Relaxed structures: P-1 Ca2V2O7(001) on I4/mmm Na2HgO2(110)

2 cells of Ca2V2O7(001) on 3 of Na2HgO2(110), with [010] along [1-1-1]; the film is strained by +4.3% and −0.7% in the plane and −0.8% along its normal. The learned potential PET-MAD placed the film on the substrate, for up to three pairs of terminations. DFT then relaxed up to 6 Å on each side of the interface, with the rest of the substrate held and the rest of the film rigid, and the same atoms of each slab alone.

The interface (24 Ca, 24 Hg, 48 Na, 132 O and 24 V atoms), relaxed in r2SCAN+rVV10:
252
Lattice="2.3681 6.656 0 -11.8405 6.656 0 0 0 50.4" pbc="T T F"
Hg -9.465 6.654 7.028
Hg -4.729 6.654 7.028
Hg 0.007 6.654 7.028
O -2.369 1.974 7.09
Na 0 2.398 7.143
Na -7.102 4.255 7.147
Na -2.365 4.255 7.147
O -4.735 4.679 7.092
O 0.002 4.679 7.092
O -9.473 8.63 7.09
O -4.737 8.63 7.09
Na -7.104 9.054 7.143
Na -2.368 9.054 7.143
Na -9.47 10.911 7.147
O -7.103 11.335 7.092
O -0.001 1.984 9.497
Na -2.369 2.349 9.497
Na -4.735 4.306 9.497
Na 0.001 4.306 9.497
O -7.104 4.67 9.501
O -2.367 4.67 9.501
Hg -11.837 6.655 9.495
Hg -7.101 6.655 9.495
Hg -2.365 6.655 9.495
O -7.106 8.64 9.497
O -2.369 8.64 9.497
Na -9.473 9.005 9.497
Na -4.737 9.005 9.497
Na -7.103 10.962 9.497
O -9.472 11.326 9.501
O -2.368 1.995 11.873
Na 0 2.365 11.873
Na -7.104 4.291 11.873
Na -2.368 4.291 11.873
O -4.736 4.661 11.873
O 0 4.661 11.873
Hg -9.472 6.656 11.873
Hg -4.736 6.656 11.873
Hg 0 6.656 11.873
O -9.472 8.651 11.873
O -4.736 8.651 11.873
Na -7.104 9.021 11.873
Na -2.368 9.021 11.873
Na -9.472 10.947 11.873
O -7.104 11.317 11.873
Hg 0 0 14.241
O 0 1.995 14.241
Na -2.368 2.365 14.241
Na -4.736 4.291 14.241
Na 0 4.291 14.241
O -7.104 4.661 14.241
O -2.368 4.661 14.241
Hg -7.104 6.656 14.241
Hg -2.368 6.656 14.241
O -7.104 8.651 14.241
O -2.368 8.651 14.241
Na -9.472 9.021 14.241
Na -4.736 9.021 14.241
Na -7.104 10.947 14.241
O -9.472 11.317 14.241
O -2.368 1.995 16.609
Na 0 2.365 16.609
Na -7.104 4.291 16.609
Na -2.368 4.291 16.609
O -4.736 4.661 16.609
O 0 4.661 16.609
Hg -9.472 6.656 16.609
Hg -4.736 6.656 16.609
Hg 0 6.656 16.609
O -9.472 8.651 16.609
O -4.736 8.651 16.609
Na -7.104 9.021 16.609
Na -2.368 9.021 16.609
Na -9.472 10.947 16.609
O -7.104 11.317 16.609
Hg 0 0 18.977
O 0 1.995 18.977
Na -2.368 2.365 18.977
Na -4.736 4.291 18.977
Na 0 4.291 18.977
O -7.104 4.661 18.977
O -2.368 4.661 18.977
Hg -7.104 6.656 18.977
Hg -2.368 6.656 18.977
O -7.104 8.651 18.977
O -2.368 8.651 18.977
Na -9.472 9.021 18.977
Na -4.736 9.021 18.977
Na -7.104 10.947 18.977
O -9.472 11.317 18.977
Na -0.074 2.355 21.327
Na -7.086 4.303 21.324
Na -2.369 4.282 21.25
O -4.676 8.65 21.326
Na -7.069 9.003 21.261
O -2.414 1.934 21.372
O 0.125 4.625 21.4
O -4.814 4.683 21.396
Hg 0.026 6.603 21.41
Hg -9.489 6.661 21.422
Hg -4.744 6.666 21.375
O -9.598 8.639 21.394
Na -2.384 9.013 21.376
Na -9.417 10.988 21.401
O -7.031 11.337 21.415
O -2.296 4.664 23.401
O -7.029 8.598 23.439
Hg -2.361 6.606 23.617
Na -9.247 9.06 23.62
Na -2.669 2.482 23.688
Na -4.779 9.014 23.732
Hg -7.038 6.664 23.811
Na -6.919 10.888 23.772
Na -0.077 4.148 23.883
Na -4.663 4.398 23.88
O -2.532 8.583 23.992
O -9.187 11.41 24
Hg 2.217 6.684 24.084
O -0.625 1.912 24.34
O -7.035 4.706 24.284
O -3.928 6.128 25.6
O -9.747 9.201 25.708
O -3.443 3.415 26.135
O -0.622 4.315 26.116
O -9.463 6.444 26.16
O -6.574 7.288 26.303
Ca -2.583 8.228 26.33
O -6.691 10.073 26.326
O -0.581 7.057 26.39
Ca -8.682 11.216 26.351
Ca -1.317 2.141 26.589
Ca -7.38 5.075 26.621
V -3.741 4.968 26.807
V -9.69 8.005 26.862
V -0.481 5.551 27.184
V -6.477 8.634 27.226
O -4.593 8.875 27.349
O 1.369 5.549 27.378
O -5.218 4.886 27.656
O -11.183 8.103 27.682
O -2.381 5.538 27.787
O -8.345 8.563 27.884
O -2.379 8.572 28.632
O -8.321 11.792 28.641
O -1.94 2.306 28.9
O -7.883 5.544 28.881
O -0.284 5.12 29.008
O -6.188 8.387 29.054
V 1.525 5.118 29.196
V -4.369 8.472 29.176
V -3.434 2.253 29.712
V -9.376 5.547 29.695
O -4.122 6.935 29.809
O -10.104 10.222 29.804
Ca 0.173 1.843 29.889
Ca -5.746 5.241 29.876
Ca -2.186 5.632 30.271
O 1.71 6.337 30.311
Ca -8.122 8.947 30.277
O -4.212 9.706 30.279
O -3.709 3.787 30.492
O -9.637 7.09 30.475
O -1.03 7.661 30.855
O -6.951 10.989 30.855
O -0.605 4.578 31.836
O -6.526 7.906 31.836
O -0.278 1.8 32.196
O -6.198 5.128 32.196
O -3.342 5.859 32.398
Ca 0.558 6.63 32.404
O -9.262 9.187 32.398
Ca -5.363 9.958 32.404
Ca -4.149 3.661 32.821
Ca -10.069 6.989 32.821
O -3.417 8.658 32.853
O -9.337 11.986 32.853
V -0.537 3.334 32.988
V -6.457 6.662 32.988
V -3.196 7.112 33.493
V -9.116 10.44 33.493
O -1.358 7.212 33.636
O -7.278 10.54 33.636
O -2.01 3.255 33.827
O -7.931 6.583 33.827
O 0.769 3.688 34.082
O -5.152 7.016 34.082
O 0.828 6.868 34.839
O -5.093 10.196 34.839
O -4.676 3.96 35.096
O -10.596 7.288 35.096
O -2.961 6.661 35.282
O -8.882 9.989 35.282
V -1.124 6.765 35.428
V -7.044 10.093 35.428
V -0.232 0.559 35.932
V -6.152 3.887 35.932
Ca -2.539 3.556 36.099
O -0.905 5.221 36.071
Ca -8.46 6.884 36.099
O -6.825 8.549 36.071
Ca 1.042 3.915 36.516
Ca -4.878 7.243 36.516
O -0.983 8.017 36.525
O -6.903 11.345 36.525
O -0.486 2.093 36.725
O -6.406 5.421 36.725
O -3.722 9.3 37.086
O -9.642 12.629 37.086
O -3.297 6.218 38.067
O -9.217 9.546 38.067
O -2.947 3.43 38.43
O -8.867 6.758 38.43
O -0.079 4.196 38.654
O -5.999 7.524 38.654
Ca -2.138 8.263 38.67
Ca -8.059 11.591 38.67
Ca -0.969 2.051 39.075
Ca -6.889 5.379 39.075
O -0.181 6.979 39.089
O -6.102 10.307 39.089
V -3.241 4.97 39.192
V -9.161 8.298 39.192
V 0.098 5.455 39.731
V -5.822 8.783 39.731
O 1.887 5.493 39.915
O -4.033 8.821 39.915
O -4.754 4.897 39.975
O -10.675 8.225 39.975
O -1.949 5.349 40.262
O -7.869 8.677 40.262
O -1.931 8.418 41.147
O -7.851 11.746 41.147
O -1.408 2.16 41.383
O -7.329 5.488 41.383
O 0.227 5.125 41.56
O -5.693 8.453 41.56
V -3.832 8.399 41.768
V -9.753 11.727 41.768
V -2.929 2.278 42.184
Ca -5.169 4.978 42.196
V -8.85 5.606 42.184
Ca -11.09 8.306 42.196
Ca -1.723 5.845 42.503
O -3.779 6.849 42.479
Ca -7.643 9.173 42.503
O -9.699 10.177 42.479
O -3.12 3.913 42.734
O -9.041 7.24 42.734
O -3.639 9.593 42.86
O -9.56 12.921 42.86
O -0.617 7.786 43.372
O -6.538 11.114 43.372

The strained slab of P-1 Ca2V2O7(001) alone (24 Ca, 84 O and 24 V atoms), relaxed in r2SCAN+rVV10:
132
Lattice="2.3681 6.656 0 -11.8405 6.656 0 0 0 32" pbc="T T F"
O -3.724 6.074 7.079
O -9.642 9.404 7.08
O -0.703 4.27 7.618
O -6.624 7.599 7.618
O -3.566 3.302 7.753
O -9.486 6.631 7.752
O -0.55 7.014 7.992
Ca -2.606 8.004 7.959
O -6.471 10.344 7.994
Ca -8.525 11.336 7.958
Ca -1.516 2.212 8.259
V -3.767 4.94 8.284
Ca -7.436 5.541 8.259
V -9.686 8.268 8.284
V -0.498 5.465 8.706
V -6.418 8.793 8.707
O 1.369 5.422 8.908
O -4.552 8.75 8.908
O -5.281 5.06 9.098
O -11.201 8.388 9.098
O -2.409 5.481 9.324
O -8.329 8.806 9.326
O -2.387 8.518 10.199
O -8.307 11.847 10.199
O -1.948 2.316 10.48
O -0.305 5.039 10.542
O -7.869 5.645 10.48
O -6.225 8.367 10.543
V 1.492 5.089 10.732
V -4.427 8.418 10.732
V -3.46 2.249 11.268
V -9.38 5.577 11.268
Ca 0.187 1.846 11.398
Ca -5.734 5.174 11.398
O -4.155 6.895 11.383
O -10.075 10.223 11.382
Ca -2.196 5.621 11.806
O 1.667 6.353 11.805
Ca -8.116 8.948 11.806
O -4.253 9.681 11.806
O -3.749 3.787 12.034
O -9.67 7.115 12.035
O -1.033 7.663 12.4
O -6.954 10.991 12.4
O -0.608 4.58 13.381
O -6.529 7.908 13.381
O -0.281 1.802 13.741
O -6.201 5.13 13.741
O -3.345 5.861 13.942
Ca 0.555 6.632 13.949
O -9.265 9.189 13.942
Ca -5.366 9.96 13.949
Ca -4.152 3.663 14.366
Ca -10.072 6.991 14.366
O -3.42 8.66 14.398
O -9.34 11.988 14.398
V -0.54 3.336 14.533
V -6.46 6.664 14.533
V -3.199 7.114 15.038
V -9.119 10.442 15.038
O -1.361 7.214 15.18
O -7.281 10.542 15.18
O -2.013 3.257 15.372
O -7.934 6.585 15.372
O 0.766 3.69 15.627
O -5.154 7.018 15.627
O 0.825 6.87 16.384
O -5.096 10.198 16.384
O -4.679 3.962 16.641
O -10.599 7.29 16.641
O -2.964 6.663 16.827
O -8.884 9.991 16.827
V -1.127 6.767 16.972
V -7.047 10.095 16.972
V -0.235 0.561 17.477
V -6.155 3.889 17.477
Ca -2.542 3.558 17.644
O -0.907 5.223 17.615
Ca -8.463 6.886 17.644
O -6.828 8.551 17.615
Ca 1.039 3.917 18.061
Ca -4.881 7.245 18.061
O -0.986 8.019 18.07
O -6.906 11.347 18.07
O -0.489 2.095 18.27
O -6.409 5.423 18.27
O -3.725 9.302 18.63
O -9.645 12.63 18.63
O -3.3 6.22 19.611
O -9.22 9.548 19.611
O -2.95 3.432 19.975
O -8.87 6.76 19.975
O -0.082 4.197 20.199
O -6.002 7.526 20.199
Ca -2.141 8.265 20.215
Ca -8.062 11.593 20.215
Ca -0.972 2.053 20.62
Ca -6.892 5.381 20.62
O -0.184 6.981 20.634
O -6.105 10.309 20.634
V -3.244 4.972 20.737
V -9.164 8.3 20.737
V 0.095 5.457 21.276
V -5.825 8.785 21.276
O -4.757 4.899 21.519
O 1.884 5.495 21.46
O -10.678 8.227 21.519
O -4.036 8.823 21.46
O -1.952 5.351 21.807
O -7.872 8.679 21.807
O -1.934 8.42 22.691
O -7.854 11.748 22.691
O -1.411 2.162 22.928
O -7.332 5.49 22.928
O 0.224 5.127 23.105
O -5.696 8.455 23.105
V -3.835 8.4 23.313
V -9.756 11.729 23.313
V -2.932 2.28 23.728
Ca -5.172 4.98 23.741
V -8.853 5.608 23.728
Ca -11.093 8.308 23.741
Ca -1.726 5.847 24.048
O -3.782 6.851 24.023
Ca -7.646 9.175 24.048
O -9.702 10.179 24.023
O -3.123 3.914 24.278
O -9.044 7.242 24.278
O -3.642 9.595 24.404
O -9.563 12.923 24.404
O -0.62 7.788 24.917
O -6.541 11.116 24.917

The interface (24 Ca, 24 Hg, 48 Na, 132 O and 24 V atoms), relaxed in r2SCAN+rVV10:
252
Lattice="2.3681 6.656 0 -11.8405 6.656 0 0 0 50.4" pbc="T T F"
Hg -9.465 6.654 6.703
Hg -4.729 6.654 6.703
Hg 0.007 6.654 6.703
O -2.369 1.974 6.764
Na 0 2.398 6.817
Na -7.102 4.255 6.821
Na -2.365 4.255 6.821
O -4.735 4.679 6.767
O 0.002 4.679 6.767
O -9.473 8.63 6.764
O -4.737 8.63 6.764
Na -7.104 9.054 6.817
Na -2.368 9.054 6.817
Na -9.47 10.911 6.821
O -7.103 11.335 6.767
O -0.001 1.984 9.172
Na -2.369 2.349 9.172
Na -4.735 4.306 9.171
Na 0.001 4.306 9.171
O -7.104 4.67 9.176
O -2.367 4.67 9.176
Hg -11.837 6.655 9.169
Hg -7.101 6.655 9.169
Hg -2.365 6.655 9.169
O -7.106 8.64 9.172
O -2.369 8.64 9.172
Na -9.473 9.005 9.172
Na -4.737 9.005 9.172
Na -7.103 10.962 9.171
O -9.472 11.326 9.176
O -2.368 1.995 11.548
Na 0 2.365 11.548
Na -7.104 4.291 11.548
Na -2.368 4.291 11.548
O -4.736 4.661 11.548
O 0 4.661 11.548
Hg -9.472 6.656 11.548
Hg -4.736 6.656 11.548
Hg 0 6.656 11.548
O -9.472 8.651 11.548
O -4.736 8.651 11.548
Na -7.104 9.021 11.548
Na -2.368 9.021 11.548
Na -9.472 10.947 11.548
O -7.104 11.317 11.548
Hg 0 0 13.916
O 0 1.995 13.916
Na -2.368 2.365 13.916
Na -4.736 4.291 13.916
Na 0 4.291 13.916
O -7.104 4.661 13.916
O -2.368 4.661 13.916
Hg -7.104 6.656 13.916
Hg -2.368 6.656 13.916
O -7.104 8.651 13.916
O -2.368 8.651 13.916
Na -9.472 9.021 13.916
Na -4.736 9.021 13.916
Na -7.104 10.947 13.916
O -9.472 11.317 13.916
O -2.368 1.995 16.284
Na 0 2.365 16.284
Na -7.104 4.291 16.284
Na -2.368 4.291 16.284
O -4.736 4.661 16.284
O 0 4.661 16.284
Hg -9.472 6.656 16.284
Hg -4.736 6.656 16.284
Hg 0 6.656 16.284
O -9.472 8.651 16.284
O -4.736 8.651 16.284
Na -7.104 9.021 16.284
Na -2.368 9.021 16.284
Na -9.472 10.947 16.284
O -7.104 11.317 16.284
Hg 0 0 18.652
O 0 1.995 18.652
Na -2.368 2.365 18.652
Na -4.736 4.291 18.652
Na 0 4.291 18.652
O -7.104 4.661 18.652
O -2.368 4.661 18.652
Hg -7.104 6.656 18.652
Hg -2.368 6.656 18.652
O -7.104 8.651 18.652
O -2.368 8.651 18.652
Na -9.472 9.021 18.652
Na -4.736 9.021 18.652
Na -7.104 10.947 18.652
O -9.472 11.317 18.652
O -2.312 2.006 20.971
Na 0.029 2.299 20.983
Na -7.093 4.328 21.034
Na -2.394 4.316 20.963
O -4.719 4.714 21.032
O -0.014 4.685 21.048
Hg -4.738 6.701 21.023
Hg 0.013 6.68 21.019
O -9.484 8.601 21.033
O -4.753 8.681 20.976
Na -2.359 9.02 20.965
Na -9.486 10.892 21.011
Hg -9.49 6.62 21.119
Na -7.129 8.958 21.079
O -7.142 11.292 21.187
Na -0.296 4.135 23.241
O -2.239 8.652 23.205
O 0.006 1.894 23.343
Na -2.373 2.332 23.336
Na -4.651 4.314 23.325
Na -4.676 9.018 23.259
Hg -2.261 6.672 23.352
O -7.17 8.581 23.445
Hg -7 6.58 23.495
Hg 2.136 6.621 23.5
Na -9.488 8.676 23.505
Na -6.94 10.814 23.52
O -6.87 4.565 23.803
O -2.441 4.699 23.78
O -9.934 11.27 23.82
O -9.76 6.262 24.366
O -4.572 7.127 24.358
O -2.128 1.854 25.544
O -0.202 4.02 25.535
V 1.435 4.402 25.556
V -9.183 5.908 25.931
O -7.572 6.482 26.019
V -4.197 7.244 25.969
O -9.656 9.593 26.009
O -2.354 7.014 26.06
Ca -6.512 4.359 26.221
Ca -2.361 4.6 26.19
O -6.71 10.878 26.289
Ca 0.099 1.681 26.465
O 1.633 5.782 26.505
V -1.116 8.271 26.513
O -4.712 5.801 26.582
O -4.848 8.705 26.642
O -4.192 3.142 26.747
Ca -7.595 8.693 26.692
O -10.044 6.835 27.05
O -0.508 7.874 27.999
O -0.504 3.809 28.195
O -6.533 7.344 28.434
O -6.279 4.476 28.665
O -9.082 8.731 28.748
O -0.149 1.154 28.781
O -3.191 5.176 28.787
Ca 0.714 5.964 28.822
Ca -5.132 9.114 29.038
O -3.198 7.941 29.202
Ca -4.007 3.043 29.25
Ca -9.972 6.57 29.3
O -9.159 11.436 29.289
V -0.448 2.706 29.48
V -6.398 6.026 29.469
V -3.046 6.397 29.894
V -8.966 9.89 29.919
O -1.215 6.404 30.047
O -7.116 9.913 30.048
O -1.925 2.73 30.317
O -7.867 6.013 30.32
O 0.896 3.086 30.516
O -5.024 6.414 30.516
O 0.955 6.266 31.273
O -4.965 9.594 31.273
O -4.549 3.358 31.53
O -10.469 6.686 31.53
O -2.834 6.059 31.716
O -8.754 9.387 31.716
V -0.996 6.163 31.861
V -6.917 9.491 31.861
V 2.264 6.613 32.366
V -3.656 9.941 32.366
Ca -2.412 2.954 32.533
O -0.777 4.619 32.504
Ca -8.332 6.282 32.533
O -6.697 7.947 32.504
Ca 1.17 3.313 32.95
Ca -4.75 6.641 32.95
O -0.855 7.415 32.959
O -6.776 10.743 32.959
O -0.358 1.491 33.159
O -6.279 4.819 33.159
O -3.595 8.698 33.519
O -9.515 12.027 33.519
O -3.17 5.616 34.501
O -9.09 8.944 34.501
O -2.842 2.838 34.86
O -8.763 6.166 34.86
O 0.015 3.569 35.062
O -5.906 6.897 35.062
Ca -2.007 7.668 35.069
Ca -7.927 10.996 35.069
Ca -0.793 1.371 35.485
Ca -6.713 4.699 35.485
O -0.061 6.368 35.517
O -5.981 9.696 35.517
V -3.101 4.372 35.652
V -9.021 7.7 35.652
V 0.16 4.822 36.157
V -5.76 8.15 36.157
O -3.922 8.25 36.3
O -9.842 11.578 36.3
O -4.575 4.293 36.491
O -10.495 7.621 36.491
O -1.795 4.726 36.747
O -7.716 8.054 36.747
O -1.737 7.905 37.503
O -7.657 11.233 37.503
O -1.32 1.67 37.76
O -7.24 4.998 37.76
O 0.373 4.428 37.959
O -5.547 7.756 37.959
V -3.716 7.811 38.088
V -9.636 11.139 38.088
V -2.802 1.628 38.586
V -8.722 4.956 38.586
Ca -5.083 4.56 38.711
O -3.486 6.269 38.688
Ca -11.003 7.888 38.711
O -9.407 9.597 38.688
O -3.554 9.045 39.195
O -9.475 12.373 39.195
O -3.083 3.173 39.34
Ca -1.557 5.026 39.258
O -9.004 6.501 39.34
Ca -7.478 8.354 39.258
O -0.352 7.073 39.771
O -6.273 10.401 39.771
O 0.01 3.998 40.792
O -5.91 7.325 40.792
O -5.491 4.49 40.981
O -11.412 7.819 40.981
Ca 1.236 6.04 41.203
Ca -4.685 9.368 41.203
O -2.622 5.375 41.328
O -8.542 8.703 41.328
Ca -3.525 3.183 41.64
Ca -9.445 6.511 41.64
V 0.003 2.639 41.816
V -5.918 5.967 41.816
O -2.834 8.254 41.968
O -8.754 11.582 41.968
O -1.534 2.339 42.388
O -7.454 5.667 42.388
V -2.926 6.588 42.511
V -8.846 9.916 42.511
O -4.672 6.225 43.024
O -10.592 9.553 43.024
O -1.888 6.365 43.707
O -7.808 9.693 43.707

The strained slab of P-1 Ca2V2O7(001) alone (24 Ca, 84 O and 24 V atoms), relaxed in r2SCAN+rVV10:
132
Lattice="2.3681 6.656 0 -11.8405 6.656 0 0 0 33.6" pbc="T T F"
O 1.025 4.619 7.119
O -4.895 7.947 7.119
O -2.096 8.078 7.777
O -8.016 11.405 7.777
V -3.845 7.729 8.305
V -9.766 11.057 8.305
O -1.676 1.944 8.394
O -7.597 5.272 8.394
O -3.933 6.069 8.854
O -9.853 9.396 8.854
V -0.843 8.341 8.983
V -6.764 11.669 8.983
Ca 0.328 1.135 9.142
Ca -5.592 4.463 9.142
O 1.789 5.619 9.485
O -4.132 8.947 9.485
Ca -2.071 4.976 9.608
Ca -7.991 8.304 9.608
O -3.616 3.174 9.808
O -9.536 6.502 9.808
O -0.854 7.004 10.037
O -6.774 10.332 10.037
O -0.48 3.926 11.018
O -6.4 7.255 11.018
O -0.122 1.168 11.449
O -6.042 4.496 11.449
O -3.207 5.267 11.611
Ca 0.728 5.96 11.553
O -9.127 8.595 11.611
Ca -5.192 9.288 11.553
Ca -4.04 3.091 12.082
Ca -9.961 6.419 12.082
O -3.26 8.047 12.114
O -9.181 11.375 12.114
V -0.404 2.713 12.206
V -6.325 6.041 12.206
V -3.036 6.502 12.716
V -8.956 9.83 12.716
O -1.201 6.553 12.841
O -7.122 9.881 12.841
O -1.895 2.677 13.024
O -7.815 6.005 13.023
O 0.899 3.08 13.295
O -5.022 6.408 13.295
O 0.957 6.26 14.052
O -4.963 9.588 14.052
O -4.546 3.353 14.309
O -10.467 6.681 14.309
O -2.832 6.054 14.495
O -8.752 9.382 14.495
V -0.994 6.157 14.64
V -6.914 9.485 14.64
V 2.266 6.607 15.145
V -3.654 9.935 15.145
Ca -2.409 2.949 15.312
O -0.775 4.613 15.284
Ca -8.33 6.277 15.312
O -6.695 7.941 15.284
Ca 1.172 3.307 15.729
Ca -4.748 6.635 15.729
O -0.853 7.41 15.738
O -6.773 10.738 15.738
O -0.356 1.485 15.938
O -6.276 4.813 15.938
O -3.592 8.693 16.299
O -9.512 12.021 16.299
O -3.167 5.611 17.28
O -9.088 8.939 17.28
O -2.84 2.832 17.639
O -8.76 6.16 17.639
O 0.017 3.563 17.841
O -5.903 6.891 17.841
Ca -2.004 7.663 17.848
Ca -7.925 10.991 17.848
Ca -0.79 1.365 18.265
Ca -6.711 4.693 18.265
O -0.058 6.362 18.297
O -5.979 9.69 18.297
V -3.099 4.366 18.432
V -9.019 7.694 18.432
V 0.162 4.816 18.937
V -5.758 8.144 18.937
O -3.92 8.244 19.079
O -9.84 11.572 19.079
O -4.572 4.288 19.271
O -10.493 7.616 19.271
O -1.793 4.72 19.526
O -7.713 8.048 19.526
O -1.734 7.9 20.282
O -7.655 11.228 20.282
O -1.318 1.665 20.54
O -7.238 4.993 20.54
O 0.376 4.423 20.739
O -5.544 7.751 20.739
V -3.714 7.806 20.868
V -9.634 11.133 20.868
V -2.8 1.623 21.365
V -8.72 4.951 21.365
Ca -5.081 4.555 21.49
O -3.484 6.264 21.467
Ca -11.001 7.883 21.49
O -9.404 9.592 21.467
Ca -1.555 5.021 22.037
Ca -7.475 8.349 22.037
O -3.552 9.039 21.974
O -9.472 12.367 21.974
O -3.081 3.167 22.119
O -9.001 6.495 22.119
O -0.35 7.067 22.55
O -6.27 10.395 22.55
O 0.012 3.992 23.571
O -5.908 7.32 23.571
O -5.489 4.485 23.761
O -11.409 7.813 23.761
Ca 1.238 6.035 23.982
Ca -4.682 9.363 23.982
O -2.62 5.37 24.107
O -8.54 8.698 24.107
Ca -3.523 3.177 24.419
Ca -9.443 6.505 24.419
V 0.005 2.634 24.595
V -5.915 5.962 24.595
O -2.831 8.248 24.747
O -8.752 11.576 24.747
O -1.531 2.334 25.167
O -7.452 5.662 25.167
V -2.924 6.582 25.29
V -8.844 9.911 25.29
O -4.67 6.219 25.803
O -10.59 9.547 25.803
O -1.886 6.359 26.486
O -7.806 9.687 26.486
